Relaxed structures: Pm-3m Ti3InN(111) on P-3m1 HfTe2(0001)

4 cells of Ti3InN(111) on 9 of HfTe2(0001), with [1-10] along [11-20]; the film is strained by +0.6% and +0.6% in the plane and −0.6% along its normal. The learned potential PET-MAD placed the film on the substrate, for up to three pairs of terminations. DFT then relaxed up to 6 Å on each side of the interface, with the rest of the substrate held and the rest of the film rigid, and the same atoms of each slab alone.

The interface (18 Hf, 20 In, 20 N, 36 Te and 60 Ti atoms), relaxed in r2SCAN+rVV10:
154
Lattice="11.8922 0 0 -5.9461 10.2989 0 0 0 38.4" pbc="T T F"
Te 1.979 1.141 7.582
Te 5.943 1.141 7.582
Te 9.907 1.141 7.582
Te -0.003 4.574 7.582
Te 3.961 4.574 7.582
Te 7.925 4.574 7.582
Te -1.985 8.008 7.582
Te 1.979 8.008 7.582
Te 5.943 8.008 7.582
Hf 1.978 3.424 9.336
Hf 5.942 3.424 9.336
Hf 9.906 3.424 9.336
Hf -0.004 6.857 9.336
Hf 3.96 6.857 9.336
Hf 7.924 6.857 9.336
Hf -1.986 10.29 9.336
Hf 1.978 10.29 9.336
Hf 5.942 10.29 9.336
Te -0.004 2.288 11.084
Te 3.96 2.288 11.084
Te 7.925 2.288 11.084
Te -1.986 5.721 11.084
Te 1.978 5.721 11.084
Te 5.942 5.721 11.084
Te -3.968 9.154 11.084
Te -0.004 9.154 11.084
Te 3.96 9.154 11.084
Te 7.915 4.597 14.097
Te 5.877 1.134 14.354
Te 9.955 1.128 14.359
Te 0.057 4.561 14.37
Te 3.886 4.556 14.375
Te 1.962 8.036 14.383
Te -1.994 8.099 14.364
Te 5.933 8.098 14.371
Te 1.967 1.164 14.495
Hf 6.039 3.503 15.925
Hf 9.803 3.507 15.921
Hf 7.923 6.766 15.921
Hf 7.918 0.082 16.029
Hf -0.056 6.858 16.025
Hf 3.99 6.86 16.026
Hf -0.015 0.036 16.213
Hf 3.955 0.034 16.204
Hf 1.965 3.436 16.232
Te 7.921 2.427 17.779
Te -2.084 5.687 17.777
Te 6.018 5.696 17.769
Te -0.204 2.405 17.936
Te 4.149 2.413 17.938
Te 1.961 5.778 17.927
Te -3.971 8.968 17.924
Te 0.039 9.146 17.901
Te 3.901 9.146 17.904
Ti 6.296 3.717 20.026
Ti 7.901 6.512 19.998
Ti 9.518 3.725 20.062
Ti 0.508 3.72 20.348
Ti 3.425 3.723 20.345
Ti 6.452 8.956 20.329
In 7.918 1.112 20.443
Ti 4.883 1.219 20.401
Ti 10.964 1.219 20.407
In -0.928 6.403 20.442
In 4.853 6.397 20.444
Ti -2.529 8.954 20.357
In 1.971 1.199 20.471
Ti 1.96 6.38 20.584
Ti 0.49 8.917 20.58
Ti 3.44 8.912 20.581
N -1.028 2.951 21.52
N 4.968 2.957 21.511
N -3.989 8.031 21.496
N 1.965 8.08 21.745
In 7.915 4.644 22.533
Ti 6.448 7.198 22.748
Ti 0.455 2.091 22.83
Ti 3.492 2.092 22.827
Ti 6.429 2.103 22.761
Ti 9.401 2.102 22.764
Ti -1.03 4.637 22.759
In 1.97 4.618 22.765
Ti 4.968 4.634 22.76
Ti -2.523 7.203 22.754
Ti -3.982 9.743 22.815
In -1.031 9.803 22.772
In 4.967 9.801 22.769
Ti 0.47 7.213 22.92
Ti 3.464 7.211 22.922
Ti 1.965 9.808 22.918
N 1.971 1.206 23.965
N 7.916 1.256 23.984
N -1.045 6.34 23.982
N 4.98 6.339 23.983
Ti 0.487 0.351 25.194
Ti 3.459 0.351 25.186
Ti 6.433 0.351 25.194
Ti 9.405 0.351 25.186
In -0.998 2.926 25.189
Ti 1.977 2.929 25.189
In 4.949 2.926 25.189
Ti 7.923 2.929 25.189
Ti -2.486 5.5 25.194
Ti 0.485 5.5 25.186
Ti 3.46 5.5 25.194
Ti 6.432 5.5 25.186
In -3.971 8.076 25.189
Ti -0.996 8.078 25.189
In 1.976 8.076 25.189
Ti 4.95 8.078 25.189
N 1.972 4.647 26.389
N 7.918 4.647 26.389
N -1.001 9.796 26.389
N 4.945 9.796 26.389
In 1.978 1.218 27.538
In 7.924 1.218 27.538
In -0.995 6.368 27.538
In 4.951 6.368 27.538
Ti 4.95 1.211 27.581
Ti 10.896 1.211 27.581
Ti 0.492 3.79 27.584
Ti 3.459 3.792 27.576
Ti 6.438 3.79 27.584
Ti 9.405 3.792 27.576
Ti 1.977 6.361 27.581
Ti 7.923 6.361 27.581
Ti -2.481 8.939 27.584
Ti 0.486 8.941 27.576
Ti 3.465 8.939 27.584
Ti 6.432 8.941 27.576
N -0.997 2.932 28.784
N 4.949 2.932 28.784
N -3.97 8.082 28.784
N 1.976 8.082 28.784
In 1.976 4.65 29.968
In 7.922 4.65 29.968
In -0.997 9.8 29.968
In 4.949 9.8 29.968
Ti 0.462 2.088 30.06
Ti 3.484 2.087 30.055
Ti 6.408 2.088 30.06
Ti 9.43 2.087 30.055
Ti -0.998 4.621 30.061
Ti 4.949 4.621 30.061
Ti -2.511 7.237 30.06
Ti 0.511 7.236 30.055
Ti 3.435 7.237 30.06
Ti 6.457 7.236 30.055
Ti -3.971 9.77 30.061
Ti 1.975 9.77 30.061
N 1.975 1.216 30.817
N 7.921 1.216 30.817
N -0.998 6.365 30.817
N 4.948 6.365 30.817

The strained slab of Pm-3m Ti3InN(111) alone (20 In, 20 N and 60 Ti atoms), relaxed in r2SCAN+rVV10:
100
Lattice="11.8922 0 0 -5.9461 10.2989 0 0 0 24" pbc="T T F"
In 1.949 1.254 6.614
In 7.895 1.254 6.614
In -1.024 6.403 6.614
In 4.922 6.403 6.614
Ti 4.921 1.295 7.045
Ti 10.867 1.295 7.045
Ti 0.425 3.81 7.047
Ti 3.467 3.81 7.041
Ti 6.372 3.81 7.047
Ti 9.414 3.81 7.041
Ti 1.948 6.444 7.045
Ti 7.894 6.444 7.045
Ti -2.548 8.96 7.047
Ti 0.494 8.959 7.041
Ti 3.398 8.96 7.047
Ti 6.441 8.959 7.041
N -1.027 2.971 8.176
N 4.919 2.971 8.176
N -4 8.121 8.176
N 1.946 8.121 8.176
Ti 0.478 2.102 9.326
Ti 3.422 2.1 9.326
Ti 6.424 2.102 9.326
Ti 9.368 2.1 9.326
Ti -1.024 4.702 9.328
In 1.952 4.685 9.326
Ti 4.923 4.702 9.327
In 7.898 4.685 9.326
Ti 0.449 7.25 9.326
Ti 6.395 7.25 9.326
Ti -2.495 7.252 9.326
Ti 3.451 7.252 9.326
In -1.021 9.835 9.326
In 4.925 9.835 9.326
Ti -3.997 9.851 9.327
Ti 1.95 9.851 9.328
N 1.95 1.252 10.532
N 7.896 1.252 10.532
N -1.023 6.401 10.532
N 4.923 6.401 10.532
Ti 0.469 0.39 11.733
Ti 3.441 0.39 11.725
Ti 6.415 0.39 11.733
Ti 9.387 0.39 11.725
In -1.015 2.966 11.729
Ti 1.96 2.968 11.729
In 4.931 2.966 11.729
Ti 7.906 2.968 11.729
Ti -2.504 5.54 11.733
Ti 0.468 5.54 11.725
Ti 3.442 5.54 11.733
Ti 6.414 5.54 11.725
In -3.988 8.115 11.729
Ti -1.014 8.117 11.729
In 1.958 8.115 11.729
Ti 4.933 8.117 11.729
N 1.954 4.686 12.928
N 7.9 4.686 12.928
N -1.019 9.835 12.928
N 4.927 9.835 12.928
In 1.96 1.258 14.077
Ti 4.933 1.25 14.12
In 7.906 1.258 14.077
Ti 10.879 1.25 14.12
Ti 0.475 3.829 14.123
Ti 3.441 3.831 14.115
Ti 6.421 3.829 14.123
Ti 9.387 3.831 14.115
In -1.013 6.407 14.077
Ti 1.96 6.4 14.12
In 4.933 6.407 14.077
Ti 7.906 6.4 14.12
Ti -2.498 8.979 14.123
Ti 0.468 8.981 14.115
Ti 3.448 8.979 14.123
Ti 6.414 8.981 14.115
N -1.015 2.972 15.324
N 4.931 2.972 15.324
N -3.988 8.121 15.324
N 1.958 8.121 15.324
In 1.959 4.69 16.507
In 7.905 4.69 16.507
In -1.014 9.839 16.507
In 4.932 9.839 16.507
Ti 0.445 2.127 16.599
Ti 3.467 2.127 16.595
Ti 6.391 2.127 16.599
Ti 9.413 2.127 16.595
Ti -1.015 4.66 16.6
Ti 4.931 4.66 16.6
Ti -2.528 7.277 16.599
Ti 0.494 7.276 16.595
Ti 3.418 7.277 16.599
Ti 6.44 7.276 16.595
Ti -3.988 9.81 16.6
Ti 1.958 9.81 16.6
N 1.958 1.255 17.357
N 7.904 1.255 17.357
N -1.015 6.405 17.357
N 4.931 6.405 17.357

The interface (18 Hf, 20 In, 20 N, 36 Te and 60 Ti atoms), relaxed in r2SCAN+rVV10:
154
Lattice="11.8922 0 0 -5.9461 10.2989 0 0 0 38.4" pbc="T T F"
Te 1.979 1.141 7.508
Te 5.943 1.141 7.508
Te 9.907 1.141 7.508
Te -0.003 4.574 7.508
Te 3.961 4.574 7.508
Te 7.925 4.574 7.508
Te -1.985 8.008 7.508
Te 1.979 8.008 7.508
Te 5.943 8.008 7.508
Hf 1.978 3.424 9.263
Hf 5.942 3.424 9.263
Hf 9.906 3.424 9.263
Hf -0.004 6.857 9.263
Hf 3.96 6.857 9.263
Hf 7.924 6.857 9.263
Hf -1.986 10.29 9.263
Hf 1.978 10.29 9.263
Hf 5.942 10.29 9.263
Te -0.004 2.288 11.01
Te 3.96 2.288 11.01
Te 7.925 2.288 11.01
Te -1.986 5.721 11.01
Te 1.978 5.721 11.01
Te 5.942 5.721 11.01
Te -3.968 9.154 11.01
Te -0.004 9.154 11.01
Te 3.96 9.154 11.01
Te 1.906 1.221 14.229
Te 6.039 1.214 14.226
Te -1.968 7.936 14.228
Te 9.92 1.118 14.278
Te 0.052 4.626 14.287
Te 7.89 4.628 14.284
Te 5.894 7.993 14.448
Te 3.973 4.669 14.452
Te 2.051 7.993 14.46
Hf 3.966 0.027 15.741
Hf -1.977 3.456 15.912
Hf 0.006 0.043 16.067
Hf 7.932 0.046 16.067
Hf 1.969 3.449 16.076
Hf 5.966 3.44 16.066
Hf -3.935 6.889 16.065
Hf -0.017 6.883 16.077
Hf 3.965 6.895 16.269
Te 3.97 2.15 17.694
Te -0.038 2.332 17.734
Te 7.965 2.333 17.732
Te -1.984 5.708 17.737
Te -3.814 9.267 17.685
Te -0.145 9.272 17.691
Te 1.905 5.709 18.039
Te 6.034 5.704 18.035
Te 3.968 9.274 18.026
N 3.989 3.577 20.213
N 1.088 8.607 20.225
N 6.891 8.607 20.226
N -1.952 3.499 20.294
Ti 3.991 1.742 20.705
Ti -3.41 9.525 20.715
Ti -0.501 9.523 20.703
In 1.035 1.775 20.807
In 6.945 1.771 20.803
Ti 2.436 4.41 20.838
Ti 5.546 4.416 20.834
Ti 1.037 6.839 20.842
In -1.953 6.952 20.808
Ti 2.599 9.534 20.831
Ti 5.398 9.543 20.848
Ti 9.94 1.733 20.942
Ti 8.41 4.384 20.934
Ti 6.954 6.848 20.862
Ti -0.422 4.379 20.952
In 3.995 6.929 20.952
N 3.991 0.066 21.982
N 9.936 0.062 22.143
N 1.028 5.217 22.145
N 6.962 5.21 22.139
Ti -0.445 0.929 23.31
Ti 2.536 0.908 23.27
Ti 5.443 0.905 23.27
Ti 8.416 0.926 23.301
In -1.959 3.502 23.346
Ti 1.032 3.478 23.312
In 3.989 3.49 23.284
Ti 6.95 3.468 23.302
Ti -3.428 6.096 23.309
Ti -0.483 6.101 23.307
Ti 2.51 6.08 23.333
Ti 5.474 6.072 23.332
Ti 3.989 8.644 23.331
In -4.923 8.657 23.29
Ti -1.954 8.689 23.271
In 1.006 8.657 23.282
N 1.038 1.768 24.512
N 6.928 1.768 24.514
N 3.985 6.935 24.538
N -1.963 6.967 24.513
Ti 1.006 0.074 25.732
In 3.979 0.076 25.727
Ti 6.952 0.074 25.732
In 9.926 0.076 25.727
Ti 2.492 2.647 25.724
Ti 8.438 2.647 25.724
Ti -0.481 2.654 25.727
Ti 5.465 2.654 25.727
Ti -1.967 5.223 25.732
In 1.006 5.226 25.727
Ti 3.979 5.223 25.732
In 6.952 5.226 25.727
Ti -3.454 7.803 25.727
Ti -0.481 7.797 25.724
Ti 2.492 7.803 25.727
Ti 5.465 7.797 25.724
N -1.972 3.508 26.894
N 3.974 3.508 26.894
N -4.945 8.658 26.894
N 1.001 8.658 26.894
In 1.001 1.802 28.074
Ti 3.973 1.829 28.135
In 6.947 1.802 28.074
Ti 9.919 1.829 28.135
Ti -0.518 4.353 28.129
Ti 2.52 4.355 28.133
Ti 5.429 4.353 28.129
Ti 8.466 4.355 28.133
In -1.972 6.951 28.074
Ti 1 6.978 28.135
In 3.974 6.951 28.074
Ti 6.946 6.978 28.135
Ti -3.491 9.502 28.129
Ti -0.453 9.504 28.133
Ti 2.455 9.502 28.129
Ti 5.493 9.504 28.133
N 3.97 0.077 29.215
N 9.916 0.077 29.215
N 0.997 5.226 29.215
N 6.943 5.226 29.215
Ti -0.535 0.925 30.408
Ti 2.537 0.921 30.415
Ti 5.411 0.925 30.408
Ti 8.483 0.921 30.415
Ti 1.008 3.574 30.422
Ti 6.954 3.574 30.422
Ti -3.508 6.075 30.408
Ti -0.436 6.071 30.415
Ti 2.438 6.075 30.408
Ti 5.51 6.071 30.415
Ti -1.965 8.724 30.422
Ti 3.981 8.724 30.422
In -1.97 3.531 30.831
In 3.976 3.531 30.831
In -4.944 8.681 30.831
In 1.003 8.681 30.831

The strained slab of Pm-3m Ti3InN(111) alone (20 In, 20 N and 60 Ti atoms), relaxed in r2SCAN+rVV10:
100
Lattice="11.8922 0 0 -5.9461 10.2989 0 0 0 24" pbc="T T F"
N -1.929 3.496 6.704
N 4.017 3.496 6.704
N -4.902 8.645 6.704
N 1.044 8.645 6.704
In 1.044 1.78 7.325
In 6.99 1.78 7.325
In -1.93 6.929 7.325
In 4.017 6.929 7.325
Ti 4.017 1.732 7.409
Ti 9.963 1.732 7.409
Ti -0.402 4.378 7.409
Ti 2.489 4.378 7.405
Ti 5.544 4.378 7.409
Ti 8.436 4.378 7.405
Ti 1.044 6.882 7.409
Ti 6.99 6.882 7.409
Ti -3.375 9.527 7.409
Ti -0.484 9.527 7.405
Ti 2.571 9.527 7.409
Ti 5.462 9.527 7.405
N 4.017 0.063 8.64
N 9.963 0.063 8.64
N 1.044 5.213 8.64
N 6.99 5.213 8.64
Ti -0.44 0.928 9.848
Ti 2.52 0.927 9.847
Ti 5.506 0.928 9.848
Ti 8.466 0.927 9.847
In -1.935 3.5 9.841
Ti 1.04 3.49 9.848
In 4.011 3.5 9.841
Ti 6.987 3.49 9.848
Ti -3.413 6.078 9.848
Ti -0.453 6.077 9.847
Ti 2.533 6.078 9.848
Ti 5.493 6.077 9.847
In -4.908 8.649 9.841
Ti -1.933 8.639 9.848
In 1.038 8.649 9.841
Ti 4.013 8.639 9.848
N 1.033 1.781 11.059
N 6.98 1.781 11.059
N -1.94 6.931 11.059
N 4.007 6.931 11.059
Ti 1.029 0.069 12.268
In 4.003 0.072 12.263
Ti 6.975 0.069 12.268
In 9.949 0.072 12.263
Ti -0.458 2.649 12.263
Ti 2.515 2.643 12.26
Ti 5.488 2.649 12.263
Ti 8.461 2.643 12.26
Ti -1.944 5.219 12.268
In 1.029 5.221 12.263
Ti 4.002 5.219 12.268
In 6.976 5.221 12.263
Ti -3.431 7.798 12.263
Ti -0.458 7.792 12.26
Ti 2.515 7.798 12.263
Ti 5.488 7.792 12.26
N -1.949 3.504 13.431
N 3.997 3.504 13.431
N -4.922 8.653 13.431
N 1.024 8.653 13.431
In 1.024 1.797 14.61
In 6.971 1.797 14.61
In -1.949 6.947 14.61
In 3.997 6.947 14.61
Ti 3.996 1.824 14.671
Ti 9.942 1.824 14.671
Ti -0.494 4.348 14.665
Ti 5.452 4.348 14.665
Ti 2.543 4.35 14.669
Ti 8.489 4.35 14.669
Ti 1.023 6.973 14.671
Ti 6.969 6.973 14.671
Ti -3.468 9.497 14.665
Ti -0.43 9.499 14.669
Ti 2.479 9.497 14.665
Ti 5.516 9.499 14.669
N 3.993 0.072 15.751
N 9.939 0.072 15.751
N 1.02 5.222 15.751
N 6.966 5.222 15.751
Ti -0.512 0.921 16.944
Ti 5.434 0.921 16.944
Ti -3.485 6.07 16.944
Ti 2.461 6.07 16.944
Ti 2.56 0.917 16.952
Ti 8.506 0.917 16.952
Ti 1.031 3.57 16.958
Ti 6.977 3.57 16.958
Ti -0.413 6.066 16.952
Ti 5.533 6.066 16.952
Ti -1.942 8.719 16.958
Ti 4.004 8.719 16.958
In -1.947 3.527 17.367
In 3.999 3.527 17.367
In -4.92 8.676 17.367
In 1.026 8.676 17.367
